Relaxed crystal structures

Cs2MnV2O6Br2 (Cmm2), relaxed in r2SCAN+U:
{"group": "Cmm2", "cell": {"a": 5.671, "b": 17.869, "c": 5.716}, "sites": [["Cs", "4e", 0, 0.3655, 0], ["Mn", "2a", 0, 0, 0.4657], ["V", "4e", 0, 0.1999, 0.4943], ["O", "4c", 0.25, 0.25, 0.3833], ["O", "4e", 0, 0.1117, 0.3973], ["O", "4e", 0, 0.2018, 0.7772], ["Br", "2a", 0, 0, 0.9277], ["Br", "2b", 0, 0.5, 0.4747]]}

Ni5MnO6 (P-3m1), relaxed in r2SCAN+U:
{"group": "P-3m1", "cell": {"a": 2.988, "c": 14.612}, "sites": [["Mn", "1a", 0, 0, 0], ["Ni", "2d", "2/3", "1/3", 0.1723], ["Ni", "2d", "1/3", "2/3", 0.3362], ["Ni", "1b", 0, 0, 0.5], ["O", "2d", "1/3", "2/3", 0.0904], ["O", "2c", 0, 0, 0.2543], ["O", "2d", "2/3", "1/3", 0.4181]]}

Sr2MnTcO6 (I4/m), relaxed in r2SCAN+U:
{"group": "I4/m", "cell": {"a": 5.413, "c": 8.263}, "sites": [["Sr", "4d", 0, 0.5, 0.25], ["Mn", "2a", 0, 0, 0], ["Tc", "2b", 0, 0, 0.5], ["O", "4e", 0, 0, 0.2649], ["O", "8h", 0.2857, 0.2099, 0]]}

Mn2TcO4 (Imma), relaxed in r2SCAN+U:
{"group": "Imma", "cell": {"a": 6.126, "b": 6.178, "c": 8.876}, "sites": [["Mn", "4e", 0, 0.25, 0.1385], ["Tc", "4b", 0, 0, 0.5], ["Mn", "4d", 0.25, 0.25, 0.75], ["O", "8h", 0, 0.9854, 0.2738], ["O", "8i", 0.2791, 0.25, 1.0038]]}

Mn2ReTcO6 (R3), relaxed in r2SCAN+U:
{"group": "R3", "cell": {"a": 5.306, "c": 13.662}, "sites": [["Mn", "3a", 0, 0, 0.288], ["Mn", "3a", 0, 0, 0.7881], ["Tc", "3a", 0, 0, 0.0053], ["Re", "3a", 0, 0, 0.505], ["O", "9b", 0.0507, 0.3439, 0.0823], ["O", "9b", 0.6573, 0.9501, 0.5815]]}
